Relaxed point defects in HgIn2SnP4 (I-42m)

Each is one defect in a periodic cell, named by the atoms that it adds and removes. Nearby atoms may have rearranged, and its site needn't be the most stable one. Unless it was free, the lattice is the bulk crystal's, which may come from another functional.

Hg in place of one Sn atom (Hg7In12P24Sn5, charge -2), relaxed in r2SCAN:
48
Lattice="2.9577 -8.8732 -5.8517 2.9577 8.8732 -5.8517 8.8732 -2.9577 5.8517" pbc="T T T"
Hg 5.898 -0.002 -11.652
In 5.972 -2.96 -8.778
In 8.862 -0.055 -8.781
In 5.855 2.944 -8.774
P 4.457 -4.442 -7.308
P 7.369 -1.461 -7.345
P 4.46 1.439 -7.339
Sn 5.909 -5.915 -5.858
Hg 8.817 -2.934 -5.915
Hg 5.922 -0.013 -5.852
Sn 11.794 0 -5.858
Hg 3.017 2.913 -5.914
Sn 5.922 5.881 -5.852
Hg 2.982 -2.918 -5.794
Hg 8.852 2.913 -5.759
P 4.462 -7.362 -4.385
P 7.361 -4.45 -4.397
P 13.272 -4.47 -4.361
P 4.457 -1.46 -4.366
P 10.331 -1.461 -4.419
P 7.37 1.44 -4.364
P 4.471 4.421 -4.4
In 8.861 -5.907 -2.927
In 5.853 -2.964 -2.926
In 11.826 -2.899 -2.928
In 2.965 -0.054 -2.929
In 8.87 0.041 -2.935
In 5.972 2.94 -2.931
In 11.831 2.952 -2.915
P 7.395 -7.414 -1.471
P 10.339 -4.412 -1.467
P 7.431 -1.521 -1.477
P 4.406 1.507 -1.467
P 10.325 -10.325 -1.449
P 4.412 -4.466 -1.44
P 1.484 -1.506 -1.418
P 10.342 1.498 -1.428
P 7.427 4.424 -1.434
Sn 8.897 -2.948 -0.007
Hg 5.938 0.001 -0.039
Sn 8.888 2.965 -0.002
P 10.304 -7.409 1.428
P 4.441 -1.508 1.425
P 7.441 -4.402 1.453
P 10.349 -1.495 1.463
P 7.418 1.507 1.452
In 5.92 -2.963 2.922
In 8.885 0.002 2.928

Hg in place of one Sn atom (Hg7In12P24Sn5, charge -1, atomic moments summing to 0.6 μB), relaxed in r2SCAN:
48
Lattice="2.9577 -8.8732 -5.8517 2.9577 8.8732 -5.8517 8.8732 -2.9577 5.8517" pbc="T T T"
Hg 5.899 0.004 -11.665
In 5.947 -2.968 -8.79
In 8.873 -0.033 -8.798
In 5.881 2.951 -8.785
P 7.355 -1.441 -7.372
P 4.471 1.429 -7.364
P 4.454 -4.439 -7.308
Sn 5.915 -5.911 -5.865
Hg 8.805 -2.921 -5.903
Sn 11.801 0.002 -5.86
Hg 3.019 2.897 -5.891
Sn 5.925 5.886 -5.85
Hg 2.977 -2.928 -5.791
Hg 5.92 -0.014 -5.809
Hg 8.86 2.916 -5.769
P 4.465 -7.361 -4.401
P 13.275 -4.465 -4.381
P 7.361 -4.442 -4.401
P 4.447 -1.464 -4.371
P 10.329 -1.457 -4.421
P 7.383 1.452 -4.368
P 4.474 4.42 -4.403
In 8.863 -5.906 -2.926
In 5.859 -2.961 -2.919
In 11.815 -2.927 -2.934
In 2.964 -0.053 -2.916
In 8.868 0.031 -2.922
In 5.964 2.939 -2.922
In 11.836 2.954 -2.91
P 10.329 -10.324 -1.453
P 7.397 -7.409 -1.471
P 10.335 -4.417 -1.461
P 7.43 -1.523 -1.471
P 4.411 1.502 -1.467
P 4.418 -4.46 -1.44
P 1.485 -1.507 -1.416
P 10.348 1.49 -1.428
P 7.419 4.433 -1.437
Sn 8.893 -2.954 0.005
Hg 5.934 -0.004 -0.039
Sn 8.875 2.958 0.013
P 10.304 -7.41 1.435
P 4.443 -1.508 1.428
P 7.435 -4.41 1.457
P 10.354 -1.5 1.465
P 7.409 1.498 1.455
In 5.924 -2.958 2.923
In 8.886 0.004 2.93

Hg in place of one In atom (Hg7In11P24Sn6, charge -1), relaxed in r2SCAN:
48
Lattice="2.9577 -8.8732 -5.8517 2.9577 8.8732 -5.8517 8.8732 -2.9577 5.8517" pbc="T T T"
In 5.917 -2.96 -8.782
Hg 5.913 2.955 -8.78
P 4.457 -4.453 -7.302
P 7.371 -1.453 -7.312
P 4.461 1.453 -7.308
Sn 5.908 -5.94 -5.859
Sn 5.891 -0.003 -5.863
Hg 2.98 2.925 -5.851
Hg 8.87 -2.951 -5.84
P 4.458 -7.366 -4.403
P 7.36 -4.46 -4.404
P 13.29 -4.454 -4.4
P 4.461 -1.476 -4.394
P 10.384 -1.454 -4.4
P 7.375 1.449 -4.408
P 4.466 4.464 -4.405
In 5.9 -8.861 -2.953
In 8.857 -5.914 -2.933
In 5.906 -2.974 -2.901
In 11.841 -2.95 -2.91
In 2.961 -0.015 -2.932
In 8.881 0.003 -2.933
In 5.923 2.955 -2.941
P 7.401 -7.416 -1.466
P 4.417 -4.428 -1.457
P 10.318 -4.415 -1.465
P 1.508 -1.517 -1.461
P 7.424 -1.496 -1.458
P 4.425 1.496 -1.471
P 10.338 1.495 -1.45
P 7.415 4.414 -1.455
P 10.326 -10.331 -1.443
Sn 8.874 -8.848 -0.005
Hg 5.915 -5.891 -0.004
Hg 11.792 -5.925 0.025
Sn 2.99 -2.97 -0.019
Sn 8.872 -2.959 -0.001
Hg 0.041 0.007 0.011
Hg 5.917 -0.004 0.006
Sn 8.881 2.957 -0.005
P 10.322 -7.425 1.458
P 7.418 -4.407 1.465
P 4.415 -1.501 1.462
P 10.322 -1.502 1.467
P 7.418 1.506 1.456
In 8.884 -5.93 2.906
In 5.919 -2.95 2.929
In 8.869 0 2.939

Sn in place of one P atom (Hg6In12P23Sn7, charge -1), loosely relaxed in r2SCAN:
48
Lattice="2.9577 -8.8732 -5.8517 2.9577 8.8732 -5.8517 8.8732 -2.9577 5.8517" pbc="T T T"
In 5.922 -2.901 -8.823
In 8.966 -0.083 -8.678
In 5.831 3.042 -8.681
P 4.485 -4.405 -7.371
P 7.391 -1.516 -7.254
P 4.406 1.467 -7.239
Sn 5.965 -5.866 -5.93
Hg 2.988 -2.969 -5.854
Sn 5.93 -0.005 -5.866
Hg 8.931 -2.968 -5.79
Sn 4.39 -7.446 -4.377
P 13.239 -4.466 -4.438
P 7.408 -4.444 -4.399
P 4.473 -1.45 -4.399
P 10.415 -1.437 -4.38
P 7.402 1.456 -4.426
P 4.463 4.486 -4.413
In 5.947 2.97 -2.98
In 8.859 -5.93 -2.923
In 5.92 -2.972 -2.936
In 11.847 -2.958 -2.914
In 2.968 0.007 -2.934
In 8.878 -0.001 -2.932
In 11.798 2.961 -2.949
P 10.293 -10.33 -1.506
P 10.333 -4.423 -1.459
P 1.495 -1.523 -1.516
P 7.413 -1.497 -1.463
P 4.46 1.529 -1.524
P 10.318 1.505 -1.45
P 7.419 4.416 -1.47
P 7.466 -7.436 -1.405
P 4.406 -4.373 -1.42
Hg 11.752 5.841 -0.112
Sn 8.933 -8.867 0.025
Hg 5.927 -5.913 -0.039
Sn 8.877 -2.957 -0.016
Sn 2.953 -2.914 -0.005
Hg 5.873 -0.002 -0.012
Sn 8.83 2.933 0.001
Hg 11.788 0.013 0.057
P 7.416 -4.413 1.428
P 10.322 -7.363 1.474
P 4.441 -1.528 1.462
P 10.299 -1.504 1.479
P 7.381 1.475 1.45
In 5.921 -2.98 2.892
In 8.864 0.018 2.94

Sn in place of one Hg atom (Hg5In12P24Sn7, charge +2), relaxed in r2SCAN:
48
Lattice="2.9577 -8.8732 -5.8517 2.9577 8.8732 -5.8517 8.8732 -2.9577 5.8517" pbc="T T T"
In 5.966 -2.964 -8.759
In 5.856 2.979 -8.751
In 8.882 -0.051 -8.744
P 4.441 -4.423 -7.315
P 7.366 -1.461 -7.274
P 4.453 1.456 -7.288
Sn 5.927 -5.894 -5.918
Hg 8.86 2.943 -5.852
Sn 2.96 -8.867 -5.847
Hg 8.847 -2.987 -5.824
Sn 5.902 -0.001 -5.832
Sn 11.799 0.013 -5.816
Hg 2.962 2.959 -5.844
Sn 5.94 5.898 -5.806
P 4.443 -7.373 -4.405
P 7.335 -4.482 -4.382
P 13.301 -4.441 -4.41
P 4.439 -1.462 -4.382
P 10.353 -1.471 -4.401
P 7.371 1.459 -4.399
P 4.456 4.451 -4.393
In 2.976 0.049 -2.952
In 11.777 2.944 -2.956
In 8.863 5.858 -2.954
In 8.874 -5.915 -2.938
In 5.907 -2.949 -2.921
In 11.812 -2.911 -2.904
In 8.856 -0.004 -2.934
In 5.922 2.948 -2.93
P 10.351 -10.342 -1.452
P 7.419 -7.421 -1.473
P 4.402 -4.411 -1.464
P 10.339 -4.424 -1.477
P 7.412 -1.499 -1.461
P 10.34 1.478 -1.465
P 1.485 -1.481 -1.445
P 4.432 1.489 -1.448
P 7.399 4.421 -1.449
Sn 8.866 2.936 -0.06
Hg 11.826 -5.885 0.004
Sn 8.882 -2.957 -0.035
Hg 5.953 0.005 0.002
P 10.331 -7.395 1.448
P 7.419 -4.416 1.418
P 10.331 -1.502 1.434
P 4.443 -1.484 1.463
P 7.437 1.515 1.46
In 8.929 0.022 2.889

Sn in place of one In atom (Hg6In11P24Sn7, charge -1), loosely relaxed in r2SCAN:
48
Lattice="2.9577 -8.8732 -5.8517 2.9577 8.8732 -5.8517 8.8732 -2.9577 5.8517" pbc="T T T"
In 5.921 -2.957 -8.779
In 8.864 -0.006 -8.786
Sn 5.874 2.951 -8.804
P 4.461 -4.451 -7.312
P 7.384 -1.467 -7.31
P 4.451 1.436 -7.262
Sn 5.938 -5.929 -5.896
Hg 14.769 -2.959 -5.851
Hg 2.977 -2.941 -5.859
Hg 8.876 -2.966 -5.843
Sn 5.91 -0.05 -5.824
Hg 8.877 2.939 -5.836
Sn 5.907 5.931 -5.841
P 4.475 -7.374 -4.432
P 7.357 -4.458 -4.407
P 13.284 -4.46 -4.388
P 4.456 -1.493 -4.35
P 10.382 -1.457 -4.401
P 7.385 1.436 -4.396
P 4.463 4.459 -4.392
In 8.861 -5.914 -2.942
In 5.924 -2.975 -2.898
In 11.821 -2.962 -2.918
In 2.97 -0.002 -2.918
In 8.891 -0.002 -2.922
In 5.942 2.957 -2.942
P 10.335 -10.327 -1.461
P 7.379 -7.395 -1.493
P 10.319 -4.424 -1.459
P 4.463 1.487 -1.482
P 10.346 1.51 -1.451
P 7.424 4.423 -1.454
P 4.399 -4.433 -1.437
P 1.5 -1.49 -1.449
P 7.434 -1.493 -1.449
Sn 8.842 -8.866 -0.04
Sn 8.883 -2.958 -0.001
Hg 5.923 -0.014 0.004
Hg 11.82 0.005 0.006
Sn 8.871 2.954 -0.003
P 10.289 -7.372 1.407
P 7.416 -4.402 1.445
P 4.427 -1.496 1.463
P 10.338 -1.503 1.474
P 7.421 1.5 1.457
In 8.865 -5.89 2.926
In 5.921 -2.959 2.919
In 8.876 -0.001 2.927

In in place of one P atom (Hg6In13P23Sn6, charge -2), loosely relaxed in r2SCAN:
48
Lattice="2.9577 -8.8732 -5.8517 2.9577 8.8732 -5.8517 8.8732 -2.9577 5.8517" pbc="T T T"
In 5.921 -2.876 -8.828
In 8.957 -0.083 -8.708
In 5.829 3.016 -8.702
P 4.493 -4.392 -7.391
P 7.405 -1.527 -7.241
P 4.39 1.472 -7.213
Sn 5.922 -5.901 -5.924
Hg 2.992 -2.982 -5.858
Sn 5.937 -0.007 -5.872
Hg 8.941 -2.972 -5.765
P 13.238 -4.449 -4.454
P 7.406 -4.458 -4.415
P 4.48 -1.453 -4.402
P 10.431 -1.43 -4.372
P 7.412 1.462 -4.435
P 4.465 4.503 -4.415
In 4.392 -7.447 -4.337
In 5.956 2.981 -2.991
In 8.836 -5.941 -2.919
In 5.92 -2.996 -2.944
In 11.854 -2.96 -2.904
In 2.976 0.005 -2.935
In 8.88 0 -2.933
In 11.793 2.97 -2.945
P 10.3 -10.331 -1.501
P 10.326 -4.43 -1.462
P 1.496 -1.519 -1.524
P 7.412 -1.504 -1.47
P 4.467 1.546 -1.546
P 7.426 4.421 -1.468
P 7.468 -7.463 -1.401
P 4.391 -4.379 -1.428
P 10.309 1.511 -1.442
Hg 5.935 -5.91 -0.076
Sn 8.956 -8.856 0.031
Sn 8.875 -2.959 -0.016
Sn 2.963 -2.905 -0.016
Hg 5.846 -0.008 -0.03
Sn 8.816 2.931 0.022
Hg 11.779 0.021 0.079
P 7.412 -4.416 1.42
P 7.356 1.461 1.448
P 10.318 -7.344 1.492
P 4.454 -1.546 1.463
P 10.285 -1.506 1.489
In 5.934 -2.975 2.894
In 8.852 0.029 2.949
Hg 8.842 -2.996 5.769

In in place of one P atom (Hg6In13P23Sn6, charge -1, atomic moments summing to 0.5 μB), loosely relaxed in r2SCAN:
48
Lattice="2.9577 -8.8732 -5.8517 2.9577 8.8732 -5.8517 8.8732 -2.9577 5.8517" pbc="T T T"
In 5.949 -2.878 -8.815
In 5.74 2.976 -8.66
In 8.946 -0.04 -8.644
P 4.505 -4.394 -7.397
P 7.411 -1.522 -7.218
P 4.373 1.434 -7.178
Sn 5.946 -5.911 -5.954
Hg 3.01 -2.978 -5.878
Hg 8.947 -2.992 -5.76
Sn 5.934 -0.026 -5.834
In 4.374 -7.469 -4.376
P 7.397 -4.479 -4.416
P 13.24 -4.46 -4.426
P 4.467 -1.472 -4.385
P 10.426 -1.443 -4.366
P 7.416 1.457 -4.428
P 4.474 4.5 -4.414
In 5.925 -3.006 -2.953
In 5.966 2.986 -2.994
In 8.853 -5.942 -2.931
In 11.838 -2.97 -2.894
In 2.983 0.021 -2.943
In 8.88 -0.004 -2.93
P 4.485 1.54 -1.555
P 10.28 -10.281 -1.534
P 4.398 -4.428 -1.461
P 10.327 -4.443 -1.456
P 1.514 -1.482 -1.478
P 7.407 -1.513 -1.476
P 10.325 1.507 -1.454
P 7.427 4.435 -1.478
P 7.493 -7.443 -1.385
Hg 11.666 5.86 -0.154
Hg 5.942 -5.913 -0.048
Sn 8.877 -2.96 -0.026
Sn 2.979 -2.93 -0.014
Hg 5.873 -0.005 -0.043
Sn 8.835 2.946 -0.012
Sn 8.949 -8.854 0.057
Hg 11.77 0.043 0.093
P 7.419 -4.406 1.426
P 4.429 -1.505 1.45
P 7.378 1.483 1.424
P 10.341 -7.338 1.496
P 10.292 -1.507 1.475
In 8.851 -5.881 2.927
In 5.917 -2.957 2.876
In 8.874 0.053 2.919

In in place of one Hg atom (Hg5In13P24Sn6, charge +1), relaxed in r2SCAN:
48
Lattice="2.9577 -8.8732 -5.8517 2.9577 8.8732 -5.8517 8.8732 -2.9577 5.8517" pbc="T T T"
In 5.938 -2.96 -8.772
In 8.878 -0.022 -8.764
In 5.887 2.968 -8.769
P 4.451 -4.441 -7.31
P 7.37 -1.458 -7.295
P 4.455 1.457 -7.301
In 2.959 -8.869 -5.853
Sn 5.921 -5.906 -5.883
Hg 8.867 2.952 -5.851
Hg 8.862 -2.969 -5.835
Hg 2.956 -2.942 -5.847
Sn 5.909 -0.001 -5.847
Sn 11.816 0.005 -5.84
Hg 2.96 2.956 -5.844
Sn 5.925 5.907 -5.833
P 4.452 -7.371 -4.401
P 7.355 -4.467 -4.391
P 13.292 -4.451 -4.404
P 4.451 -1.457 -4.391
P 10.365 -1.462 -4.399
P 7.37 1.458 -4.399
P 4.457 4.455 -4.396
In 8.874 -5.915 -2.935
In 5.91 -2.954 -2.923
In 11.821 -2.938 -2.916
In 2.966 0.021 -2.941
In 8.863 -0.002 -2.932
In 11.806 2.95 -2.94
In 5.918 2.952 -2.929
In 8.865 5.89 -2.941
P 10.335 -10.334 -1.458
P 7.416 -7.417 -1.463
P 4.406 -4.415 -1.459
P 10.332 -4.419 -1.466
P 1.494 -1.495 -1.453
P 7.412 -1.499 -1.458
P 4.42 1.495 -1.453
P 10.335 1.488 -1.46
P 7.406 4.418 -1.453
Sn 8.873 -2.958 -0.018
Hg 5.932 0.004 0.003
Sn 8.869 2.948 -0.032
P 7.416 -4.415 1.44
P 10.327 -1.502 1.447
P 10.328 -7.406 1.45
P 4.424 -1.493 1.457
P 7.427 1.508 1.454
In 8.898 0.012 2.909

Sn in place of one In atom (Hg16In31P64Sn17, charge +1), relaxed in r2SCAN:
128
Lattice="0 -11.831 -11.7033 -11.831 0 -11.7033 11.831 0 -11.7033" pbc="T T T"
P -1.453 -10.353 -30.711
Sn -5.912 -11.828 -29.252
Hg 2.993 -8.914 -29.255
P -4.452 -10.369 -27.801
P 1.464 -10.369 -27.788
P -1.465 -7.378 -27.788
In -2.954 -11.829 -26.329
In 0 -8.873 -26.321
In 2.955 -5.916 -26.33
P -1.505 -10.328 -24.857
P 4.413 -10.325 -24.858
P -4.411 -7.422 -24.858
P 1.506 -7.419 -24.858
P -1.501 -4.41 -24.858
P -7.429 -10.328 -24.849
Sn -2.956 -8.872 -23.395
Sn 2.958 -8.874 -23.395
Sn 8.872 -8.898 -23.401
Hg -0.001 -5.918 -23.431
Sn -2.96 -2.962 -23.398
Sn 2.958 -2.958 -23.392
P -4.416 -10.336 -21.952
P 7.403 -10.333 -21.954
P -7.403 -7.412 -21.954
P 4.417 -7.409 -21.951
P -10.356 -10.332 -21.948
P 1.497 -10.334 -21.95
P -1.497 -7.411 -21.95
P -4.42 -4.417 -21.948
P 1.497 -4.418 -21.95
P -1.499 -1.506 -21.945
In 2.959 -11.83 -20.482
In -5.906 -8.875 -20.484
In 0 -8.873 -20.48
In 5.908 -8.869 -20.483
Sn 11.83 -8.874 -20.479
In -2.958 -5.915 -20.483
In 2.957 -5.913 -20.48
In 8.869 -5.905 -20.457
In 0.001 -2.966 -20.476
In 2.962 -0.009 -20.458
P -7.357 -10.382 -19.013
P -1.453 -10.379 -19.008
P 4.465 -10.376 -19.009
P -10.378 -7.395 -19.006
P -4.462 -7.369 -19.009
P 1.455 -7.368 -19.008
P 7.359 -7.363 -19.011
P -7.377 -4.469 -19.009
P -1.452 -4.465 -19.007
P 4.464 -4.46 -19.009
P 1.457 -1.461 -19.004
P -4.452 -1.446 -19.009
Hg -2.955 -8.876 -17.585
Hg 2.958 -8.872 -17.585
Hg 8.842 -8.836 -17.552
Hg -2.954 -2.965 -17.586
Hg 2.97 -2.966 -17.569
Sn -5.916 -5.918 -17.548
Sn 0.003 -5.917 -17.544
Sn 5.911 -5.911 -17.54
Sn 11.804 -5.917 -17.539
Sn 0.028 0 -17.54
Sn 5.922 -0.005 -17.539
P -4.453 -10.369 -16.098
P 1.463 -10.371 -16.101
P -7.378 -7.377 -16.097
P -1.462 -7.375 -16.101
P 4.454 -7.377 -16.099
P -10.37 -4.466 -16.113
P -4.455 -4.455 -16.101
P 1.46 -4.452 -16.098
P 7.375 -4.455 -16.096
P -7.374 -1.458 -16.101
P 4.458 -1.46 -16.095
P -1.46 -1.448 -16.112
In 2.957 -11.829 -14.631
In -5.91 -8.876 -14.625
In 0 -8.873 -14.642
In 5.911 -8.87 -14.626
In -2.955 -5.916 -14.631
In 2.964 -5.909 -14.633
In 8.867 -5.909 -14.62
In -5.915 -2.957 -14.633
In 0.001 -2.952 -14.635
In 5.916 -2.958 -14.628
In 2.965 -0.007 -14.619
In 8.869 -0.006 -14.633
P -1.502 -10.327 -13.166
P 1.504 -7.42 -13.167
P -7.421 -4.408 -13.158
P -1.504 -4.41 -13.156
P 4.411 -4.409 -13.155
P -10.324 -1.506 -13.157
P -4.407 -1.508 -13.157
P 1.503 -1.506 -13.154
P 7.422 -1.507 -13.156
P -4.4 -7.418 -13.145
Hg 0.042 -5.882 -11.758
Hg 11.793 -0.036 -11.758
Sn 2.96 -8.849 -11.699
Hg -5.924 -5.917 -11.731
Hg 5.926 -5.905 -11.738
Sn -2.955 -2.959 -11.689
Sn 2.963 -2.954 -11.694
Hg -5.904 0.001 -11.732
Hg 0.004 0.001 -11.727
Hg 5.908 -0.012 -11.738
P -1.475 -7.414 -10.244
P -4.414 -4.426 -10.247
P 1.5 -4.41 -10.24
P -7.416 -1.488 -10.249
P -1.496 -1.497 -10.247
P 4.42 -1.497 -10.245
In 2.968 -5.915 -8.801
In -5.916 -2.957 -8.775
In 5.916 -2.957 -8.776
In 0.001 -2.949 -8.774
In -2.957 -0.002 -8.777
In 8.864 -0.001 -8.803
P -1.454 -4.454 -7.3
P -4.462 -1.455 -7.305
P 1.454 -1.451 -7.304
Hg -2.966 -2.95 -5.866
Hg 2.958 -2.95 -5.882
Sn -0.001 0 -5.841
P -1.459 -1.462 -4.394
In -0.001 -2.963 -2.931

In in place of one Sn atom (Hg16In33P64Sn15, charge -1), relaxed in r2SCAN:
128
Lattice="0 -11.831 -11.7033 -11.831 0 -11.7033 11.831 0 -11.7033" pbc="T T T"
P -1.452 -10.382 -30.729
Hg -2.927 -8.901 -29.302
Sn 0.003 -5.931 -29.251
Hg 2.937 -8.901 -29.237
P -4.445 -10.375 -27.799
P 1.463 -10.37 -27.786
P -1.456 -7.388 -27.798
In 2.946 -11.806 -26.335
In -5.909 -8.879 -26.34
In 0.03 -8.886 -26.335
In 5.91 -8.874 -26.331
In -2.953 -5.924 -26.339
In 2.959 -5.92 -26.33
In 0.001 -2.961 -26.33
P -7.418 -10.324 -24.861
P -1.507 -10.327 -24.867
P -4.41 -7.423 -24.86
P -1.509 -4.415 -24.861
P 4.419 -10.328 -24.849
P 1.506 -7.413 -24.848
Sn -8.877 -8.879 -23.396
Sn -2.952 -8.881 -23.403
Sn 2.962 -8.872 -23.399
Sn 8.87 -8.872 -23.398
Hg -0.002 -5.918 -23.422
Sn -2.954 -2.956 -23.397
Sn 2.96 -2.961 -23.398
P 1.496 -10.334 -21.952
P 7.405 -10.334 -21.96
P -7.414 -7.414 -21.951
P -1.503 -7.413 -21.951
P -4.42 -4.419 -21.952
P 1.497 -4.425 -21.96
P -10.332 -10.331 -21.945
P -4.42 -10.331 -21.95
P 4.418 -7.413 -21.945
P -1.503 -1.502 -21.946
In 2.96 -11.829 -20.482
In 8.883 -11.805 -20.478
In -5.924 -8.88 -20.474
In 0.001 -8.871 -20.482
In 5.921 -8.872 -20.479
In 11.804 -8.885 -20.474
In -8.879 -5.924 -20.474
In -2.955 -5.911 -20.476
In 2.958 -5.911 -20.48
In 8.871 -5.923 -20.478
In -5.911 -2.954 -20.476
In 5.908 -2.96 -20.478
In 0.025 -2.948 -20.477
In 2.944 -0.028 -20.475
P -7.38 -10.381 -19.011
P -1.454 -10.379 -19.009
P 4.465 -10.38 -19.006
P -10.377 -7.382 -19.01
P -4.467 -7.367 -19.01
P 1.45 -7.366 -19.006
P 7.372 -7.374 -19
P -7.366 -4.467 -19.01
P -1.455 -4.453 -19.012
P 4.458 -4.462 -19.001
P -4.453 -1.454 -19.012
P 1.45 -1.454 -19.025
Hg -2.962 -8.873 -17.57
Hg 2.961 -8.871 -17.572
Sn 5.916 -5.918 -17.559
Hg 2.929 -2.937 -17.601
Sn -5.916 -5.917 -17.54
Sn -0.004 -5.904 -17.549
Hg -2.936 -2.933 -17.542
Sn -5.902 -0.001 -17.548
In 0 -0.002 -17.544
Sn 5.901 -0.002 -17.547
P -4.46 -10.373 -16.1
P 1.459 -10.371 -16.098
P -7.377 -7.376 -16.103
P -1.462 -7.373 -16.101
P 4.458 -7.373 -16.098
P -10.372 -4.459 -16.1
P -4.456 -4.455 -16.104
P 7.371 -4.461 -16.098
P 1.454 -4.446 -16.096
P -7.373 -1.459 -16.1
P -1.465 -1.465 -16.084
P 4.442 -1.459 -16.096
In -0.004 -8.871 -14.628
In -2.961 -5.912 -14.628
In 2.951 -5.911 -14.636
In -5.911 -2.959 -14.628
In 5.907 -2.955 -14.638
In -0.033 -2.95 -14.634
In -8.871 -0.002 -14.627
In -2.948 -0.031 -14.632
In 8.869 0.001 -14.627
P -1.505 -10.328 -13.155
P -4.413 -7.421 -13.159
P 1.507 -7.421 -13.157
P -7.419 -4.412 -13.158
P 4.409 -4.413 -13.157
P -10.328 -1.504 -13.155
P 1.505 -1.511 -13.164
P 7.417 -1.511 -13.159
P -1.507 -4.423 -13.145
P -4.42 -1.507 -13.144
Hg -5.915 -5.917 -11.716
Hg 0.002 -5.919 -11.717
Hg 5.916 -5.918 -11.721
Sn -2.962 -2.964 -11.695
Sn 2.952 -2.955 -11.701
Hg -5.916 0 -11.717
Hg 0.001 -0.003 -11.734
Hg 5.917 -0.005 -11.719
Hg 11.831 -0.001 -11.703
P -1.499 -7.408 -10.255
P -7.408 -1.499 -10.254
P -4.42 -4.42 -10.24
P 1.5 -4.421 -10.246
P -1.498 -1.499 -10.248
P 4.417 -1.502 -10.248
In -0.003 -2.962 -8.778
In -2.962 -0.004 -8.778
P -1.451 -4.468 -7.301
P -4.467 -1.454 -7.301
P 1.453 -1.455 -7.305
Hg -2.961 -2.964 -5.868
Hg 2.962 -2.962 -5.865
Sn 0 -0.001 -5.844
P -1.461 -1.462 -4.395
